Relaxed structures from a DFT study of a free-standing 1.12 nm thick (10-10) film of MoP (P-6m2); 8 atomic layers, unlike faces with the top one P-terminated, with 9.7 N atoms/nm² adsorbed in an ordered layer on the top face

They can include metastable forms, forms that only their symmetry keeps from distorting, and reference structures, such as a clean host or a free molecule. Many lattices were held, and may come from another functional.

A film (4 Mo, 1 N and 4 P atoms), relaxed in PBEsol:
9
Lattice="3.1801 0 0 0 3.2359 0 0 0 24.3" pbc="T T F"
Mo 3.167 1.627 7.733
P 1.576 0.008 8.339
Mo 3.166 0.014 10.234
P 1.575 1.632 11.161
Mo 3.165 1.628 13.052
P 1.575 0.013 13.911
Mo 3.166 0.101 15.777
P 1.576 1.597 16.806
N 1.576 3.147 17.484

A film (4 Mo, 1 N and 4 P atoms), relaxed in PBEsol:
9
Lattice="3.1801 0 0 0 3.2359 0 0 0 24.3" pbc="T T F"
Mo 0.017 1.565 7.718
P 1.607 3.183 8.355
Mo 0.017 3.183 10.234
P 1.607 1.565 11.182
Mo 0.017 1.565 13.043
P 1.607 3.183 13.955
Mo 0.017 3.183 15.778
P 1.607 1.565 16.803
N 0.017 1.565 17.51

A film (4 Mo, 1 N and 4 P atoms), relaxed in r2SCAN:
9
Lattice="3.1801 0 0 0 3.2359 0 0 0 24.3" pbc="T T F"
Mo 0.017 1.565 7.646
P 1.607 3.183 8.299
Mo 0.017 3.183 10.193
P 1.607 1.565 11.164
Mo 0.017 1.565 13.046
P 1.607 3.183 13.971
Mo 0.017 3.183 15.822
P 1.607 1.565 16.856
N 0.017 1.565 17.582

A film (4 Mo, 1 N and 4 P atoms), relaxed in r2SCAN:
9
Lattice="3.1801 0 0 0 3.2359 0 0 0 24.3" pbc="T T F"
Mo 0.015 1.791 7.783
P 1.606 0.175 8.393
Mo 0.015 0.171 10.306
P 1.606 1.788 11.26
Mo 0.015 1.801 13.172
P 1.606 0.177 14.052
Mo 0.015 0.051 15.953
P 1.606 1.863 17.008
N 1.606 0.333 17.658
